Relaxed point defects in Sr3MoO6 (R-3)

Each is one defect in a periodic cell, named by the atoms that it adds and removes. Nearby atoms may have rearranged, and its site needn't be the most stable one. Unless it was free, the lattice is the bulk crystal's, which may come from another functional.

One interstitial Ga atom (GaMo6O36Sr18, charge +3), loosely relaxed in r2SCAN:
61
Lattice="4.909 -8.5026 0 -4.909 -8.5026 0 0 0 -11.4488" pbc="T T T"
Mo -4.903 -8.51 -11.235
O -1.051 -12.542 -10.759
O 1.572 -11.643 -10.755
O -0.521 -9.821 -10.752
Sr 1.03 -7.913 -10.003
Sr -2.456 -5.438 -10.002
Sr 1.429 -3.658 -10.008
O 3.469 -8.289 -9.763
O -3.999 -7.363 -9.761
O 0.535 -1.354 -9.781
Mo -0.001 -11.338 -9.709
Sr -1.046 -14.377 -9.179
Sr 3.15 -10.716 -9.166
Sr -2.108 -8.916 -9.162
O -0.882 -6.923 -8.79
O 1.527 -5.802 -8.79
O -0.645 -4.274 -8.788
O 0.685 -12.775 -8.59
O -1.588 -11.22 -8.586
O 0.895 -10.026 -8.581
Ga -0.002 -16.991 -8.297
Mo 0 -5.669 -7.659
O -0.556 -15.592 -6.979
O 3.968 -9.682 -6.984
O -3.414 -8.728 -6.984
O 0.604 -7.123 -6.522
O -1.562 -5.468 -6.523
O 0.954 -4.421 -6.519
Sr 0.931 -13.601 -6.312
Sr -2.426 -11.017 -6.307
Sr 1.494 -9.4 -6.308
Mo -0.002 -0.004 -5.539
Sr -1.468 -7.603 -5.321
Sr 2.41 -5.973 -5.327
Sr -0.945 -3.438 -5.32
O -0.952 -12.574 -5.023
O 1.543 -11.544 -5.027
O -0.595 -9.897 -5.025
O 3.309 -8.302 -4.686
O -3.932 -7.226 -4.688
O 0.623 -1.492 -4.691
Mo 0 -11.339 -3.918
O -1.036 -6.929 -3.005
O 1.608 -5.942 -3.008
O -0.574 -4.141 -3.002
O 0.576 -12.822 -2.762
O -1.571 -11.095 -2.761
O 0.999 -10.098 -2.765
Sr 2.425 -8.152 -2.295
Sr -3.357 -6.529 -2.299
Sr 0.939 -2.332 -2.306
Mo 0.001 -5.671 -1.937
Sr -1.539 -13.246 -1.555
Sr 2.421 -11.716 -1.555
Sr -0.88 -9.055 -1.552
O 0.645 -7.163 -0.886
O -1.613 -5.482 -0.885
O 0.974 -4.366 -0.89
O -0.585 -15.534 -0.707
O 3.932 -9.743 -0.728
O -3.343 -8.725 -0.732

One interstitial Ga atom (GaMo6O36Sr18, charge +1), loosely relaxed in r2SCAN:
61
Lattice="4.909 -8.5026 0 -4.909 -8.5026 0 0 0 -11.4488" pbc="T T T"
O -1.012 -12.585 -10.682
O 1.588 -11.594 -10.68
O -0.575 -9.836 -10.68
O -3.931 -7.253 -10.454
O 3.338 -8.283 -10.448
O 0.593 -1.475 -10.449
Sr 0.94 -7.951 -9.988
Sr -2.446 -5.345 -9.983
Sr 1.506 -3.715 -9.987
Mo 0.001 -11.339 -9.609
Sr -0.965 -14.62 -9.281
Sr 3.326 -10.531 -9.277
Sr -2.36 -8.861 -9.285
O -0.957 -6.911 -8.762
O 1.553 -5.879 -8.763
O -0.596 -4.221 -8.764
O 0.586 -12.847 -8.536
O -1.599 -11.091 -8.534
O 1.014 -10.077 -8.535
Ga -4.906 -8.497 -7.881
Mo 0 -5.67 -7.642
O 3.974 -9.764 -6.655
O -0.626 -15.562 -6.648
O -3.348 -8.682 -6.644
O 0.597 -7.12 -6.507
O -1.554 -5.462 -6.508
O 0.956 -4.427 -6.51
Sr 0.917 -13.622 -6.232
Sr -2.437 -10.99 -6.229
Sr 1.523 -9.402 -6.23
Sr -1.477 -7.594 -5.261
Sr 2.408 -5.984 -5.266
Sr -0.93 -3.427 -5.262
Mo 0.001 -0.002 -5.257
O -0.969 -12.571 -5.021
O 1.552 -11.56 -5.022
O -0.583 -9.881 -5.021
O 3.276 -8.288 -4.481
O -3.907 -7.201 -4.475
O 0.627 -1.525 -4.481
Mo 0 -11.337 -3.878
O -0.994 -6.937 -2.961
O 1.594 -5.896 -2.964
O -0.603 -4.174 -2.961
O 0.594 -12.783 -2.76
O -1.548 -11.129 -2.761
O 0.954 -10.102 -2.76
Sr 2.375 -8.143 -2.221
Sr -3.327 -6.49 -2.216
Sr 0.954 -2.376 -2.22
Mo 0 -5.669 -1.89
Sr -1.512 -13.285 -1.54
Sr 2.443 -11.671 -1.539
Sr -0.932 -9.056 -1.538
O -0.591 -15.539 -1.209
O 3.934 -9.747 -1.21
O -3.344 -8.727 -1.209
O 0.566 -7.176 -0.818
O -1.584 -5.404 -0.814
O 1.023 -4.428 -0.817
Mo -0.001 -0.001 -0.089

One interstitial Ga atom (GaMo6O36Sr18, atomic moments summing to 0.9 μB), loosely relaxed in r2SCAN:
61
Lattice="4.909 -8.5026 0 -4.909 -8.5026 0 0 0 -11.4488" pbc="T T T"
O -1 -12.592 -10.676
O 1.6 -11.576 -10.664
O -0.582 -9.838 -10.667
O 3.337 -8.283 -10.485
O -3.916 -7.249 -10.503
O 0.604 -1.476 -10.483
Sr 0.938 -7.96 -9.987
Sr -2.443 -5.33 -9.987
Sr 1.522 -3.714 -9.991
Mo 0.007 -11.339 -9.592
Sr -0.951 -14.654 -9.264
Sr -2.38 -8.854 -9.251
Sr 3.357 -10.495 -9.241
O -0.956 -6.903 -8.786
O 1.557 -5.882 -8.781
O -0.585 -4.209 -8.782
O 0.594 -12.854 -8.533
O -1.596 -11.1 -8.526
O 1.014 -10.074 -8.52
Ga -4.873 -8.483 -7.804
Mo 0.004 -5.666 -7.652
O -0.671 -15.518 -6.666
O 3.957 -9.789 -6.679
O -3.254 -8.691 -6.661
O 0.59 -7.119 -6.527
O -1.556 -5.456 -6.533
O 0.956 -4.43 -6.524
Sr 0.908 -13.629 -6.218
Sr -2.444 -10.984 -6.202
Sr 1.546 -9.389 -6.192
Sr -1.481 -7.592 -5.275
Sr 2.412 -5.998 -5.264
Sr -0.935 -3.416 -5.273
Mo 0.003 -16.997 -5.225
O -0.972 -12.573 -4.992
O 1.549 -11.567 -4.997
O -0.575 -9.877 -4.99
O 3.196 -8.292 -4.476
O -3.899 -7.126 -4.517
O 0.62 -1.591 -4.503
Mo -0.002 -11.339 -3.862
O -0.991 -6.952 -2.957
O 1.589 -5.884 -2.956
O -0.624 -4.188 -2.964
O 0.593 -12.784 -2.734
O -1.555 -11.135 -2.743
O 0.947 -10.107 -2.73
Sr 0.945 -2.377 -2.251
Sr 2.377 -8.15 -2.231
Sr -3.337 -6.495 -2.241
Mo -0.007 -5.673 -1.888
Sr -1.513 -13.291 -1.53
Sr 2.441 -11.672 -1.526
Sr -0.94 -9.061 -1.524
O -3.348 -8.733 -1.254
O -0.592 -15.541 -1.237
O 3.936 -9.753 -1.233
O 0.555 -7.178 -0.81
O -1.596 -5.406 -0.816
O 1.014 -4.43 -0.813
Mo -4.904 -8.508 -0.112

One interstitial Ga atom (GaMo6O36Sr18, charge +2, atomic moments summing to 0.9 μB), loosely relaxed in r2SCAN:
61
Lattice="4.909 -8.5026 0 -4.909 -8.5026 0 0 0 -11.4488" pbc="T T T"
Mo 0.001 -16.994 -11.229
O -1.062 -12.529 -10.752
O 1.565 -11.657 -10.751
O -0.505 -9.821 -10.746
Sr 1.031 -7.913 -10.005
Sr -2.454 -5.436 -10.002
Sr 1.426 -3.649 -10.008
O 3.447 -8.288 -9.76
O -3.982 -7.338 -9.76
O 0.541 -1.361 -9.773
Mo 0 -11.338 -9.693
Sr -1.044 -14.386 -9.19
Sr 3.164 -10.702 -9.195
Sr -2.12 -8.909 -9.186
O -0.879 -6.924 -8.79
O 1.527 -5.798 -8.795
O -0.647 -4.271 -8.785
O 0.678 -12.779 -8.58
O -1.587 -11.208 -8.576
O 0.906 -10.031 -8.574
Ga 0.003 -16.985 -8.298
Mo 0.002 -5.668 -7.657
O -0.574 -15.573 -6.984
O 3.968 -9.693 -6.993
O -3.391 -8.721 -6.988
O 0.602 -7.123 -6.523
O -1.556 -5.464 -6.521
O 0.959 -4.426 -6.519
Sr 0.93 -13.612 -6.299
Sr -2.438 -11.004 -6.289
Sr 1.513 -9.398 -6.292
Mo -4.907 -8.498 -5.552
Sr -1.482 -7.608 -5.322
Sr 2.425 -5.991 -5.324
Sr -0.936 -3.416 -5.319
O -0.954 -12.575 -5.025
O 1.547 -11.551 -5.024
O -0.589 -9.896 -5.024
O 3.29 -8.306 -4.671
O -3.917 -7.205 -4.683
O 0.618 -1.507 -4.673
Mo 0 -11.342 -3.907
O -1.038 -6.938 -3.005
O 1.609 -5.942 -3.007
O -0.576 -4.155 -3.01
O 0.575 -12.825 -2.759
O -1.569 -11.101 -2.764
O 0.991 -10.106 -2.761
Sr 2.458 -8.169 -2.288
Sr -3.38 -6.564 -2.281
Sr 0.92 -2.299 -2.295
Mo 0 -5.676 -1.942
Sr -1.546 -13.252 -1.55
Sr 2.438 -11.709 -1.552
Sr -0.896 -9.052 -1.547
O 0.64 -7.17 -0.886
O -1.614 -5.482 -0.884
O 0.97 -4.374 -0.884
O 3.935 -9.759 -0.802
O -3.327 -8.749 -0.772
O -0.613 -15.512 -0.727
